Relaxed structures from a DFT study of these cases:
- trimethylindium adsorbed on a full inhibitor layer of (dimethylamino)trimethylsilane (bound by SiMe3(NMe2) + H* → SiC3H9* + C2H7N; 2.8 per nm²) on amorphous SiO2 with 4.1 OH per nm²
- the reaction O-H* + InMe3 → O-InMe2* + CH4 (InMe3 = trimethylindium) at a full inhibitor layer of (dimethylamino)trimethylsilane (bound by SiMe3(NMe2) + H* → SiC3H9* + C2H7N; 2.8 per nm²) on amorphous SiO2 with 4.1 OH per nm²
- the reaction O-[C3H9Si]* + InMe3 → O-InMe2* + [C3H9Si]Me (InMe3 = trimethylindium) at a full inhibitor layer of (dimethylamino)trimethylsilane (bound by SiMe3(NMe2) + H* → SiC3H9* + C2H7N; 2.8 per nm²) on amorphous SiO2 with 4.1 OH per nm²
- trimethylindium adsorbed on a full inhibitor layer of (dimethylamino)trimethylsilane (bound by SiMe3(NMe2) + H* → SiC3H9* + C2H7N; 2.8 per nm²), less one molecule per cell, on amorphous SiO2 with 4.1 OH per nm²
- the reaction O-H* + InMe3 → O-InMe2* + CH4 (InMe3 = trimethylindium) at a full inhibitor layer of (dimethylamino)trimethylsilane (bound by SiMe3(NMe2) + H* → SiC3H9* + C2H7N; 2.8 per nm²), less one molecule per cell, on amorphous SiO2 with 4.1 OH per nm²
- the reaction O-[C3H9Si]* + InMe3 → O-InMe2* + [C3H9Si]Me (InMe3 = trimethylindium) at a full inhibitor layer of (dimethylamino)trimethylsilane (bound by SiMe3(NMe2) + H* → SiC3H9* + C2H7N; 2.8 per nm²), less one molecule per cell, on amorphous SiO2 with 4.1 OH per nm²

They can include metastable forms and reference structures, such as a clean host or a free molecule. Learned potentials proposed many of the starting structures, and made any amorphous part.

A slab (C8H33InO60Si31), relaxed in r2SCAN+rVV10 with the first 34 atoms held:
133
Lattice="12.0481 0 0 -0.1842 12.0409 0 0 0 27.5" pbc="T T F"
H 6.495 8.504 6
H 1.397 2.37 6.221
H 5.891 4.253 6.189
H 11.44 11.547 6.235
O 0.269 11.591 6.618
O 0.771 2.226 6.933
O 8.161 3.645 7.092
H 10.633 4.226 7.212
Si 6.606 3.958 7.436
Si 6.571 8.685 7.449
Si 0.771 0.764 7.654
O 7.192 10.182 7.743
H 2.94 4.14 7.884
Si 9.444 3.98 8.027
O 5.941 2.668 8.148
O 7.549 7.546 8.092
O 5.076 8.57 8.086
O 2.237 0.405 8.21
O 6.488 5.182 8.481
O 9.145 0.083 8.704
O 11.695 0.874 8.784
O 9.067 5.368 8.81
O 3.884 10.753 8.875
O 9.703 2.679 8.951
Si 7.654 6.183 8.968
Si 7.948 10.878 9
Si 3.326 0.06 9.347
Si 10.2 1.178 9.301
Si 4.285 9.267 9.312
O 8.806 9.659 9.647
O 2.968 8.441 9.835
O 6.863 11.426 10.101
O 5.329 9.28 10.562
O 2.308 11.819 10.685
Si 3.024 4.307 9.326
O 3.072 5.901 9.452
O 4.477 1.158 9.664
Si 5.364 2.512 9.661
O 4.375 3.732 9.995
O 1.795 3.636 10.146
O 7.319 6.445 10.526
Si 2.872 7.021 10.567
O 6.552 2.65 10.769
O 10.332 1.065 10.899
O 1.417 6.771 11.235
Si 9.169 9.48 11.232
O 11.728 3.248 11.53
O 4.129 7.051 11.601
O 10.631 10.044 11.557
Si 1.296 3.327 11.656
O 9.008 7.96 11.731
Si 7.084 11.488 11.723
O 9.067 3.159 11.826
Si 10.479 2.311 11.913
Si 4.977 8.412 11.93
O 7.942 0.873 12.011
Si 7.591 2.436 11.989
Si 7.669 7.074 11.971
Si 1.962 0.299 12.106
O 8.135 10.347 12.11
O 1.957 1.932 12.189
O 0.266 11.853 12.305
O 6.415 7.968 12.51
O 1.658 4.581 12.645
Si 1.152 6.137 12.705
Si 11.412 10.635 12.837
O 5.869 11.358 12.787
O 4.021 9.285 12.896
O 7.959 5.949 13.074
O 11.669 6.215 13.239
O 2.655 11.588 13.233
O 0.267 9.396 13.343
O 10.753 1.806 13.411
O 7.073 2.829 13.469
H 9.388 3.881 13.477
O 1.927 7.185 13.69
Si 3.321 10.296 13.952
O 10.466 11.284 14.009
Si 1.139 8.465 14.347
O 9.491 4.244 14.369
Si 5.861 11.407 14.444
Si 10.229 0.744 14.515
Si 8.609 5.619 14.526
O 8.652 0.973 14.693
H 1.73 1.046 14.779
Si 7.339 1.951 14.846
Si 11.291 6.487 14.828
O 6.118 0.896 14.936
O 9.703 6.771 14.907
O 2.279 9.469 14.893
O 4.417 10.886 14.95
H 6.056 7.46 14.958
O 6.953 10.445 15.116
H 11.339 4.409 15.42
O 0.071 7.793 15.369
H 1.509 2.626 15.533
C 1.654 1.561 15.736
O 11.789 5.215 15.71
O 7.532 5.471 15.7
H 4.652 8.263 15.677
H 7.349 4.524 15.919
C 5.681 7.946 15.857
O 10.879 1.132 15.955
O 7.461 2.863 16.139
H 9.099 8.822 16.14
H 2.621 1.445 16.232
H -0.036 10.527 16.224
Si 6.711 9.392 16.406
H 5.662 7.184 16.639
Si 0.279 0.886 16.777
C 8.412 8.91 16.982
C 0.232 11.105 17.11
H 8.249 11.896 17.312
H 1.245 10.818 17.397
H 8.391 7.94 17.484
In 8.933 2.461 17.602
H 10.435 4.734 17.57
H 8.819 9.645 17.68
H 4.688 10.085 17.659
H 5.895 11.363 17.713
C 5.757 10.281 17.755
H 11.6 10.796 17.907
H 8.778 5.083 18.082
C 8.673 0.433 18.202
H 0.083 2.931 18.181
C 9.612 4.392 18.194
C 0.2 1.86 18.362
H 9.588 0.045 18.648
H 6.078 9.946 18.745
H 7.859 0.341 18.921
H 1.151 1.729 18.887
H 11.462 1.531 19.045
H 9.942 4.362 19.232
